Relaxed structures from a DFT study of N on O's site in amorphous In-Ga oxide (In:Ga = 1:1)

They can include metastable forms and reference structures, such as a clean host or a free molecule. Learned potentials proposed many of the starting structures, and made any amorphous part.

A periodic cell (Ga36In36NO107, charge -1), relaxed in HSE06:
180
Lattice="13.2311 0 0 0 13.2311 0 0 0 13.2311" pbc="T T T"
In 3.052 0.663 0.045
Ga 0.882 3.394 0.061
O 8.336 9.594 0.062
O 6.695 3.899 0.166
O 6.818 6.756 0.235
In 11.292 1.115 0.293
O 9.089 5.056 0.334
In 4.86 10.56 0.462
In 10.957 4.359 0.843
O 4.298 8.534 0.832
O 12.533 5.585 0.908
O 12.801 2.54 1.038
O 1.837 4.562 1.069
O 9.296 11.82 1.087
Ga 0.243 9.151 1.202
O 4.67 5.628 1.327
O 1.811 7.573 1.284
Ga 7.599 5.179 1.384
O 6.307 11.58 1.477
O 12.291 13.056 1.517
In 5.983 2.504 1.605
O 11.86 10.102 1.673
O 2.017 0.692 1.849
O 9.806 1.344 1.887
In 5.604 7.386 2.025
In 7.937 10.358 2.002
Ga 3.384 4.585 2.061
O 1.579 9.995 2.182
O 4.067 2.908 2.309
Ga 2.99 8.802 2.285
In 0.733 6.018 2.387
O 4.233 0.027 2.567
Ga 9.382 12.894 2.566
In 0.161 1.151 2.748
O 7.189 3.877 2.74
O 4.024 10.395 2.682
Ga 12.137 11.597 2.725
In 2.469 11.882 2.703
O 10.426 4.081 2.844
O 7.233 6.367 2.811
O 12.923 7.975 2.776
Ga 11.089 8.739 2.826
Ga 5.982 12.715 2.912
O 9.344 9.28 2.976
O 6.705 1.218 3.104
O 6.638 8.971 3.2
Ga 3.293 1.522 3.27
O 10.348 6.981 3.346
Ga 10.334 2.346 3.362
O 2.468 5.308 3.478
O 7.931 12.111 3.496
O 4.014 7.81 3.591
O 0.477 12.19 3.561
O 10.697 12.301 3.72
O 1.637 2.144 3.988
Ga 11.002 5.431 4.015
O 12.827 5.38 4.035
In 8.462 7.704 4.03
O 11.905 1.753 4.129
Ga 6.69 4.976 4.175
O 11.83 9.857 4.25
In 5.126 9.813 4.38
Ga 0.069 8.625 4.51
O 9.261 1.574 4.65
O 5.529 11.957 4.63
O 4.893 5.052 4.696
Ga 3.421 6.333 4.673
Ga 7.425 1.815 4.763
O 2.688 12.354 4.821
O 4.244 1.57 4.96
O 1.495 7.215 4.963
O 7.763 6.075 5.246
O 1.25 9.809 5.233
In 10.974 0.276 5.436
Ga 1.082 11.626 5.44
O 6.891 3.454 5.492
Ga 4.228 13.017 5.54
In 7.515 11.968 5.569
Ga 1.434 2.725 5.683
O 10.586 4.801 5.685
Ga 0.154 6.036 5.676
O 12.279 7.684 5.819
O 9.261 8.662 5.804
In 10.769 10.126 5.949
In 4.737 3.369 6.001
O 12.677 12.331 6.043
O 6.973 0.656 6.136
O 4.03 9.61 6.099
O 6.821 10.119 6.22
O 0.193 3.98 6.286
O 9.55 11.909 6.389
In 8.658 4.803 6.544
O 3.5 6.709 6.512
In 2.326 8.508 6.521
O 2.76 3.529 6.706
O 1.443 1.338 6.972
In 11.491 3.338 6.965
Ga 8.034 8.925 7.092
O 11.718 1.274 7.166
O 9.445 3.057 7.341
O 4.474 12.908 7.339
Ga 0.055 0.202 7.417
O 1.553 11.563 7.418
O 0.368 6.356 7.497
O 11.937 9.9 7.645
Ga 12.55 7.963 7.678
In 5.254 9.502 7.708
O 6.67 8.002 7.853
O 4.709 2.49 8.006
O 1.011 8.871 8.13
In 6.118 0.81 8.151
Ga 2.847 2.018 8.167
Ga 9.043 11.761 8.242
In 0.913 4.548 8.311
O 8.651 5.837 8.297
Ga 3.853 6.308 8.286
O 8.9 9.881 8.397
O 5.435 5.345 8.492
O 7.375 12.358 8.533
Ga 0.287 10.763 8.659
O 12.154 4.083 8.825
In 3.2 11.949 8.759
O 7.102 2.579 8.922
O 11.232 7.641 8.939
O 3.708 8.094 8.855
Ga 8.922 2.688 9.021
O 13.067 12.613 9.05
O 2.599 5.364 9.212
O 10.448 11.737 9.335
O 2.649 0.613 9.419
Ga 5.768 3.768 9.413
In 7.02 6.607 9.384
N 4.854 10.619 9.396
O 1.738 2.902 9.465
In 10.684 9.608 9.534
O 9.536 1.088 9.698
In 10.079 6.128 9.776
In 1.856 8.611 10.018
In 11.434 0.137 10.08
O 1.9 10.833 10.082
O 9.609 3.897 10.229
O 12.773 9.724 10.177
O 5.624 0.362 10.293
In 6.398 11.664 10.392
O 8.635 7.471 10.569
Ga 1.346 1.297 10.661
Ga 4.777 9.155 10.66
O 12.707 1.638 10.789
In 11.799 3.58 10.835
O 6.898 4.853 10.76
O 4.77 3.163 10.856
O 5.824 7.617 10.864
In 2.681 4.132 10.959
Ga 8.788 0.5 11.303
O 1.314 7.153 11.339
O 11.253 5.59 11.366
Ga 5.737 1.686 11.546
O 8.131 12.029 11.48
O 3.213 9.045 11.605
O 0.46 4.354 11.739
O 10.588 10.175 11.663
O 7.634 1.826 11.831
O 3.665 5.628 11.945
O 5.916 10.11 11.908
Ga 1.883 11.352 11.909
O 1.552 13.165 11.904
In 8.456 3.797 11.991
Ga 12.35 9.773 11.99
O 10.449 13.22 12.014
In 7.476 8.225 12.102
O 2.156 2.408 12.239
In 12.887 6.402 12.245
In 5.601 5.396 12.38
O 10.6 2.923 12.591
Ga 9.304 11.073 12.632
In 2.899 7.331 12.765
O 0.58 10.473 12.834
O 12.471 8.274 13.058
O 3.294 11.737 13.125
O 5.044 1.357 13.214
